Relaxed structures: amorphous Ge19Se54.3Te26.7

A learned potential made each cell by melting and quenching, and set its density. DFT then relaxed only the atoms.

A cell of the glass (Ge15Se43Te21), relaxed in r2SCAN-D3:
79
Lattice="13.8415 0 0 0 13.8415 0 0 0 13.8415" pbc="T T T"
Ge 3.735 2.56 0.108
Se 1.732 1.276 0.535
Te 0.959 9.545 0.472
Ge 9.194 7.13 0.637
Se 11.445 0.899 0.67
Te 5.501 8.216 0.724
Ge 9.633 13.218 1.094
Se 13.384 7.553 1.17
Te 5.304 5.161 1.845
Se 7.907 0.732 1.927
Se 10.705 5.842 2.01
Se 5.04 2.621 2.096
Se 7.67 7.947 2.209
Te 6.09 12.473 2.181
Se 13.433 12.497 2.275
Te 9.168 3.863 2.404
Te 4.076 10.161 2.44
Se 10.026 11.304 2.457
Se 1.642 1.732 2.853
Te 3.088 6.217 3.18
Te 13.772 7.506 3.704
Ge 1.237 13.402 3.743
Ge 11.667 12.296 3.841
Se 2.783 11.784 4.385
Te 4.247 8.23 4.564
Te 11.434 8.61 4.588
Se 10.735 0.488 4.658
Se 12.988 3.743 4.953
Te 4.687 0.451 5.549
Te 7.993 4.707 5.54
Se 12.198 10.794 5.61
Se 5.421 4.525 5.735
Ge 12.503 1.577 5.857
Se 0.585 0.193 5.972
Se 11.301 5.023 5.985
Se 6.748 12.938 6.025
Se 8.399 2.299 6.261
Se 8.206 9.14 6.777
Ge 5.285 2.513 7.058
Se 1.465 7.829 7.059
Se 4.379 10.326 7.198
Ge 5.921 11.934 8.049
Se 9.528 12.729 8.05
Se 12.017 1.949 8.182
Se 7.269 2.255 8.311
Ge 11.599 4.308 8.26
Te 7.052 7.223 8.3
Se 3.263 2.603 8.436
Te 13.26 7.864 8.534
Se 3.08 6.941 8.695
Ge 4.836 8.523 8.7
Te 8.208 10.647 8.803
Te 11.88 12.257 8.844
Ge 2.941 13.743 8.754
Se 9.528 4.773 9.387
Se 13.34 5.476 9.427
Se 5.215 13.316 9.792
Se 1.831 10.667 9.932
Te 5.461 5.665 10.487
Ge 3.976 3.573 10.567
Se 1.475 0.632 10.686
Se 5.482 9.42 10.843
Te 11.765 13.678 11.215
Se 1.881 4.12 11.547
Ge 10.296 5.502 11.535
Ge 3.358 10.051 11.629
Ge 1.321 12.343 11.565
Te 11.682 7.696 11.741
Se 4.972 1.893 12.001
Se 12.993 11.841 12.486
Se 11.655 3.798 12.551
Se 8.258 5.663 12.786
Se 8.854 12.618 12.774
Se 2.684 8.176 12.962
Se 3.182 11.94 13.057
Se 9.998 8.962 13.2
Se 3.093 4.814 13.524
Te 9.657 2.594 13.684
Te 7.022 11.079 13.722

A cell of the glass (Ge15Se43Te21), relaxed in r2SCAN-D3:
79
Lattice="13.8415 0 0 0 13.8415 0 0 0 13.8415" pbc="T T T"
Se 2.957 0.765 0.276
Te 3.944 6.646 0.268
Te 10.833 6.674 0.26
Se 10.024 11.005 0.548
Ge 0.683 0.419 0.796
Se 5.961 11.836 0.786
Se 9.001 0.608 0.888
Te 11.861 2.604 1.02
Te 3.667 9.231 1.045
Se 12.929 7.708 1.236
Se 0.648 5.895 1.36
Te 0.14 11.759 1.517
Se 7.876 4.532 2.065
Ge 7.059 13.509 2.096
Ge 10.101 12.618 2.334
Se 0.175 2.19 2.361
Ge 9.335 6.36 2.392
Se 8.233 8.502 2.467
Se 5.696 1.51 2.759
Se 3.693 5.032 3.441
Se 12.017 13.03 3.426
Ge 1.513 6.065 3.584
Se 4.052 11.876 3.591
Te 6.134 8.05 3.827
Se 8.25 12.467 3.841
Se 11.069 3.713 3.867
Te 8.665 2.924 4.087
Ge 4.442 0.265 4.329
Se 10.763 6.018 4.28
Se 1.735 8.367 4.266
Te 2.24 1.468 4.857
Se 0.271 4.856 5.241
Te 13.417 8.782 5.438
Ge 3.466 3.741 5.452
Se 6.516 9.555 5.833
Ge 4.797 11.23 5.782
Se 5.731 13.524 6.309
Se 5.641 3.356 6.372
Te 12.019 0.807 6.642
Se 1.988 5.029 6.824
Te 9.368 1.469 6.868
Se 3.091 10.449 7.186
Te 1.427 12.368 7.563
Se 10.271 7.547 7.696
Se 0.291 8.108 7.839
Ge 4.99 1.601 7.902
Te 11.357 5.18 8.209
Te 4.48 7.501 8.176
Se 2.837 1.954 8.649
Se 7.698 11.239 8.635
Se 11.726 10.951 8.726
Se 6.914 7.202 8.826
Ge 12.035 8.567 8.866
Se 12.81 0.745 9.048
Te 9.285 3.627 9.07
Te 13.766 3.139 9.284
Se 6.612 1.175 9.6
Ge 7.147 9.307 9.93
Ge 9.699 11.165 9.942
Te 1.464 11.703 10.27
Se 4.988 4.562 10.46
Se 3.783 7.941 10.568
Se 3.723 12.714 10.752
Se 5.061 9.862 11.015
Se 10.092 13.248 11.07
Ge 5.325 2.376 11.237
Te 0.564 6.469 11.235
Se 12.43 8.08 11.166
Se 8.96 5.349 11.314
Se 9.101 9.324 11.328
Te 2.865 1.223 11.456
Te 13.414 4.007 11.938
Ge 6.785 4.972 12.017
Se 6.678 12.518 12.505
Se 12.855 0.967 12.99
Ge 8.98 12.634 13.049
Se 6.575 2.831 13.17
Se 6.429 6.879 13.353
Te 1.57 10.32 13.376

A cell of the glass (Ge15Se43Te21), relaxed in r2SCAN-D3:
79
Lattice="13.8415 0 0 0 13.8415 0 0 0 13.8415" pbc="T T T"
Te 2.757 12.063 0.466
Ge 10.763 10.39 0.761
Se 6.341 11.176 0.926
Te 8.771 3.141 0.981
Se 6.95 1.406 1.193
Se 10.044 12.592 1.317
Se 13.066 3.728 1.408
Ge 4.934 2.712 1.459
Se 5.414 5.016 1.838
Se 0.64 11.889 1.916
Te 0.042 0.524 2.138
Te 13.835 8.18 2.322
Se 11.392 8.981 2.589
Te 5.653 9.283 2.554
Ge 7.555 4.564 2.768
Se 8.655 6.654 2.836
Se 0.93 4.349 2.896
Se 3.897 1.764 3.379
Te 3.551 10.567 3.597
Ge 10.109 12.508 3.692
Se 8.185 11.267 4.232
Se 12.149 11.612 4.492
Se 0.49 0.972 4.593
Se 11.246 4.554 4.627
Se 10.279 0.823 4.666
Se 7.264 3.227 4.72
Ge 13.518 5.358 4.667
Se 0.235 7.686 4.807
Ge 4.875 3.238 4.936
Se 3.86 5.396 5.04
Ge 9.677 6.368 4.974
Ge 12.367 13.79 5.441
Se 4.469 12.024 5.568
Se 10.55 8.366 5.878
Se 1.01 10.801 5.964
Se 7.906 5.972 6.53
Ge 8.068 11.553 6.592
Te 0.498 4.078 6.892
Se 7.016 13.66 6.905
Se 4.275 2.466 7.104
Ge 3.218 4.624 7.229
Ge 2.955 11.244 7.236
Se 6.908 9.569 7.257
Ge 8.741 8.03 7.407
Se 10.144 11.346 7.692
Se 12.736 0.189 7.79
Te 13.543 10.117 8.026
Te 10.838 3.712 8.055
Se 12.698 5.572 8.181
Se 3.629 9.288 8.443
Te 8.535 1.22 8.497
Te 1.466 7.893 8.615
Ge 10.593 13.462 8.623
Se 2.524 13.095 8.687
Te 3.497 5.705 9.453
Se 9.698 7.514 9.545
Te 7.851 5.773 9.997
Te 0.946 12.03 10.444
Te 5.122 11.701 10.457
Te 10.533 3.141 10.712
Te 11.246 10.647 10.982
Se 7.514 11.024 11.024
Se 10.636 13.149 10.973
Se 13.569 7.509 11.24
Se 12.644 1.86 11.477
Te 4.638 2.421 11.529
Se 0.483 3.51 11.451
Te 6.045 0.156 11.829
Se 1.727 13.471 12.432
Te 7.154 6.075 12.598
Se 5.588 8.076 12.615
Se 1.358 8.353 12.719
Se 12.148 6.489 12.885
Ge 7.189 9.814 13.027
Se 12.59 10.793 13.103
Ge 0.025 4.917 13.313
Te 2.375 6.091 13.413
Se 3.221 2.521 13.69
Se 9.232 8.777 13.71

A cell of the glass (Ge15Se43Te21), relaxed in r2SCAN-D3:
79
Lattice="13.8415 0 0 0 13.8415 0 0 0 13.8415" pbc="T T T"
Ge 2.105 5.307 0.128
Se 6.602 0.349 0.227
Se 2.243 7.72 0.215
Se 12.9 10.294 0.223
Se 12.338 4.64 0.324
Se 8.021 5.453 0.318
Te 8.71 10.389 0.312
Se 10.79 13.546 0.419
Ge 6.647 7.315 0.92
Ge 10.956 9.824 1.481
Se 9.375 2.752 1.992
Se 10.958 7.529 2.102
Se 0.861 12.695 2.138
Se 7.449 9.18 2.151
Se 5.01 6.379 2.352
Ge 10.097 0.57 2.493
Se 1.74 4.88 2.463
Ge 6.572 0.11 2.602
Te 0.184 2.855 2.771
Se 4.887 12.321 2.989
Te 0.866 8.902 3.296
Te 1.93 0.761 3.44
Se 11.22 11.125 3.448
Se 5.812 2.214 3.524
Se 8.493 13.053 3.585
Ge 13.6 11.205 3.733
Ge 7.97 3.075 3.874
Se 11.888 0.732 4.036
Se 8.016 5.434 3.994
Te 5.805 7.452 4.587
Se 11.695 4.582 4.837
Se 4.031 9.232 5.061
Ge 5.178 11.334 5.153
Ge 11.062 2.398 5.558
Ge 9.745 5.71 5.595
Te 0.273 7.606 5.61
Se 10.069 8.055 5.553
Se 8.741 2.208 5.95
Te 3.453 5.274 5.974
Se 7.334 10.941 5.952
Te 13.826 12.281 6.112
Te 1.397 3.55 6.614
Se 3.62 12.142 6.777
Se 11.805 10.982 6.92
Te 4.421 0.667 7.335
Te 5.563 4.164 7.312
Se 1.39 8.923 7.479
Se 12.12 1.984 7.634
Te 6.479 8.968 7.558
Se 9.254 5.43 7.911
Ge 9.957 7.703 7.898
Se 6.693 0.146 8.223
Ge 13.155 9.644 8.375
Te 10.462 0.489 8.861
Se 12.082 7.57 8.957
Se 8.534 9.204 9.042
Se 0.889 4.022 9.072
Te 5.956 6.066 9.318
Se 8.832 2.255 9.749
Se 1.099 1.828 9.915
Te 3.259 6.352 9.961
Te 1.664 12.395 10.209
Se 3.221 8.838 10.345
Se 13.306 11.098 10.281
Te 6.216 12.871 10.543
Se 3.327 1.555 10.669
Se 8.614 12.603 11.281
Te 9.487 2.758 12.12
Te 12.501 8.574 12.22
Se 9.3 6.485 12.489
Se 6.056 7.914 12.52
Se 0.254 4.526 12.637
Ge 3.852 8.722 12.631
Te 2.077 12.137 12.936
Ge 8.807 0.417 13.076
Te 3.284 1.855 13.203
Se 4.123 4.257 13.289
Se 4.297 10.967 13.307
Ge 11.336 6.799 13.736

A cell of the glass (Ge15Se43Te22), relaxed in r2SCAN-D3:
80
Lattice="13.9083 0 0 0 13.9083 0 0 0 13.9083" pbc="T T T"
Te 4.692 1.348 0.074
Ge 2.5 6.819 0.09
Te 13.094 10.437 0.252
Ge 5.551 5.047 0.365
Se 2.572 12.438 0.391
Se 4.112 8.483 0.517
Se 0.847 2.092 0.914
Ge 0.594 13.648 1.013
Se 9.327 3.677 1.428
Se 8.032 13.677 1.491
Se 11.6 4.225 1.907
Se 1.44 6.163 2.142
Te 9.462 8.953 2.146
Ge 9.061 1.574 2.581
Te 4.872 0.734 2.703
Te 12.059 9.844 2.671
Ge 4.305 7.799 2.792
Te 5.279 5.391 2.933
Ge 1.27 1.779 3.224
Se 4.881 11.231 3.18
Se 11.151 0.875 3.432
Se 0.69 13.376 3.383
Se 2.015 7.979 3.51
Se 5.928 9.203 3.783
Te 9.819 6.816 3.867
Se 3.391 2.342 4.024
Ge 11.79 3.087 3.962
Se 7.555 1.943 4.438
Se 0.127 3.296 4.636
Te 4.181 12.052 5.493
Se 6.906 6.369 5.642
Se 10.689 4.089 5.836
Te 0.339 11.009 5.837
Ge 9.88 8.093 6.105
Se 9.15 10.359 6.113
Se 2.755 10.128 6.248
Ge 8.987 2.484 6.26
Te 4.534 6.637 6.316
Te 12.332 0.537 6.768
Se 12.145 7.744 6.8
Se 3.456 4.406 7.174
Te 1.236 5.608 7.175
Se 9.923 0.563 7.409
Se 8.513 6.826 7.607
Se 7.425 3.522 7.757
Te 12.822 9.948 7.872
Se 2.913 13.868 8.018
Se 5.925 10.095 8.142
Se 13.594 2.113 8.36
Ge 8.298 10.299 8.36
Se 6.723 13.744 8.417
Se 1.633 7.248 9.061
Ge 1.004 0.431 9.361
Ge 7.257 1.927 9.517
Ge 4.688 0.103 9.607
Se 9.119 8.467 9.611
Te 9.405 12.208 9.84
Se 13.379 12.571 9.765
Te 5.315 6.294 9.957
Te 5.224 9.003 10.321
Se 5.068 2.281 10.468
Se 11.961 6.892 10.482
Se 1.005 11.109 10.806
Ge 0.342 6.374 10.85
Se 9.003 1.897 11.043
Te 11.983 3.307 11.209
Te 7.661 5.581 11.2
Se 4.66 12.304 11.255
Se 0.574 4.075 11.395
Se 1.781 0.999 11.526
Te 10.389 10.129 11.461
Ge 2.421 12.664 11.97
Te 11.122 5.537 12.494
Se 1.031 7.934 12.523
Te 8.569 13.53 12.748
Se 3.44 4.841 13.133
Se 7.2 6.59 13.476
Te 8.613 10.67 13.463
Se 6.625 2.988 13.828
Se 12.549 12.929 13.845

A cell of the glass (Ge15Se43Te21), relaxed in r2SCAN-D3:
79
Lattice="13.8415 0 0 0 13.8415 0 0 0 13.8415" pbc="T T T"
Te 12.005 5.7 0.131
Te 9.221 6.349 0.121
Te 4.048 5.097 0.186
Te 7.862 11.817 0.268
Se 3.949 13.703 0.488
Se 12.124 11.02 0.71
Se 2.34 3.446 1.141
Te 5.984 1.145 1.314
Ge 2.916 8.107 1.535
Se 1.838 10.226 1.579
Te 10.333 12.433 1.735
Se 12.051 8.858 1.77
Se 5.189 8.093 2.277
Ge 0.302 9.002 2.908
Te 5.679 10.525 2.867
Te 10.064 4.429 3.118
Se 1.46 6.938 3.051
Se 12.401 3.557 3.617
Se 12.886 13.809 3.553
Se 7.089 3.935 3.786
Te 6.004 0.22 3.979
Te 1.386 12.971 3.962
Se 2.851 1.217 4.062
Se 9.953 9.641 4.258
Se 4.702 4.151 4.428
Se 8.503 0.425 4.489
Se 0.061 9.991 5.081
Te 3.977 10.764 5.14
Ge 10.022 5.843 5.33
Ge 8.111 2.601 5.466
Se 12.26 6.628 5.454
Ge 11.824 8.976 5.563
Ge 12.148 2.666 5.819
Te 11.768 0.092 5.888
Te 1.685 4.878 5.873
Se 3.74 8.473 6.047
Te 7.889 7.011 6.328
Se 3.371 1.065 6.403
Ge 8.986 9.392 6.413
Ge 4.617 3.099 6.55
Se 10.055 3.696 6.718
Se 7.669 11.277 6.861
Se 0.042 3.399 7.259
Se 6.772 2.59 7.441
Se 10.981 9.401 7.729
Se 5.29 8.309 7.881
Te 3.385 4.822 8.038
Se 0.285 7.579 8.164
Se 1.143 13.144 8.623
Te 10.243 0.96 8.834
Ge 7.14 10.92 9.141
Se 13.261 11.619 9.051
Se 4.883 10.152 9.296
Se 2.007 8.522 9.433
Se 12.477 1.76 9.687
Se 11 5.571 9.905
Te 6.539 5.61 9.965
Se 8.499 9.208 10.016
Ge 13.081 6.716 10.134
Te 4.297 0.625 10.241
Se 9.846 12.792 10.394
Se 7.51 12.963 10.369
Ge 0.599 10.128 10.492
Ge 1.969 13.458 10.816
Te 8.178 3.481 10.931
Ge 12.264 3.834 10.93
Se 0.555 4.88 10.928
Se 4.21 2.766 11.704
Te 12.676 8.727 11.741
Se 2.039 11.35 11.915
Se 5.948 7.003 11.96
Ge 7.202 9.093 12.04
Se 0.826 1.057 12.339
Se 5.623 10.693 12.503
Se 11.765 3.321 13.203
Se 2.57 7.026 13.282
Ge 2.837 1.773 13.38
Te 7.98 3.96 13.59
Se 8.776 9.396 13.802
